Relaxed structures: Ca4Sn2N

The outermost plane of Ca on both faces of a (001) film of Ca4Sn2N was replaced by Mg, Sr or Cd. The film has 7 atoms in its cell. They relaxed, at the in-plane lattice that an earlier step gave it.

A (001) film of Ca4Sn2N, about 7 Å thick (on the ordered crystal's own axes), relaxed in PBEsol:
7
Lattice="4.8306 0 0 0 4.8306 0 0 0 17.9197" pbc="T T F"
Ca 0 0 6.625
Sn 2.415 2.415 6.863
N 0 0 8.96
Ca 2.415 0 8.96
Ca 0 2.415 8.96
Sn 2.415 2.415 11.057
Ca 0 0 11.294

A (001) film of Ca4Sn2N, about 7 Å thick (on the ordered crystal's own axes), relaxed in r2SCAN:
7
Lattice="4.8306 0 0 0 4.8306 0 0 0 17.9197" pbc="T T F"
Ca 0 0 6.59
Sn 2.415 2.415 6.803
N 0 0 8.96
Ca 2.415 0 8.96
Ca 0 2.415 8.96
Sn 2.415 2.415 11.116
Ca 0 0 11.33

A (001) film of Ca4Sn2N, about 7 Å thick (on the ordered crystal's own axes), with Mg for the outermost Ca, relaxed in PBEsol:
7
Lattice="4.8306 0 0 0 4.8306 0 0 0 17.6676" pbc="T T F"
Sn 2.415 2.415 6.685
Mg 0 0 6.753
N 0 0 8.834
Ca 2.415 0 8.834
Ca 0 2.415 8.834
Mg 0 0 10.914
Sn 2.415 2.415 10.982

A (001) film of Ca4Sn2N, about 7 Å thick (on the ordered crystal's own axes), with Mg for the outermost Ca, relaxed in r2SCAN:
7
Lattice="4.8306 0 0 0 4.8306 0 0 0 17.6676" pbc="T T F"
Sn 2.415 2.415 6.655
Mg 0 0 6.754
N 0 0 8.834
Ca 2.415 0 8.834
Ca 0 2.415 8.834
Mg 0 0 10.913
Sn 2.415 2.415 11.013

A (001) film of Ca4Sn2N, about 7 Å thick (on the ordered crystal's own axes), with Sr for the outermost Ca, relaxed in PBEsol:
7
Lattice="4.8306 0 0 0 4.8306 0 0 0 17.6676" pbc="T T F"
Sr 0 0 6.29
Sn 2.415 2.415 6.709
N 0 0 8.834
Ca 2.415 0 8.834
Ca 0 2.415 8.834
Sn 2.415 2.415 10.958
Sr 0 0 11.377

A (001) film of Ca4Sn2N, about 7 Å thick (on the ordered crystal's own axes), with Sr for the outermost Ca, relaxed in r2SCAN:
7
Lattice="4.8306 0 0 0 4.8306 0 0 0 17.6676" pbc="T T F"
Sr 0 0 6.224
Sn 2.415 2.415 6.617
N 0 0 8.834
Ca 2.415 0 8.834
Ca 0 2.415 8.834
Sn 2.415 2.415 11.05
Sr 0 0 11.443

A (001) film of Ca4Sn2N, about 7 Å thick (on the ordered crystal's own axes), with Cd for the outermost Ca, relaxed in PBEsol:
7
Lattice="4.8306 0 0 0 4.8306 0 0 0 17.6676" pbc="T T F"
Sn 2.415 2.415 6.528
Cd 0 0 6.553
N 0 0 8.834
Ca 2.415 0 8.834
Ca 0 2.415 8.834
Cd 0 0 11.114
Sn 2.415 2.415 11.139

A (001) film of Ca4Sn2N, about 7 Å thick (on the ordered crystal's own axes), with Cd for the outermost Ca, relaxed in r2SCAN:
7
Lattice="4.8306 0 0 0 4.8306 0 0 0 17.6676" pbc="T T F"
Cd 0 0 6.527
Sn 2.415 2.415 6.493
N 0 0 8.834
Ca 2.415 0 8.834
Ca 0 2.415 8.834
Cd 0 0 11.14
Sn 2.415 2.415 11.174
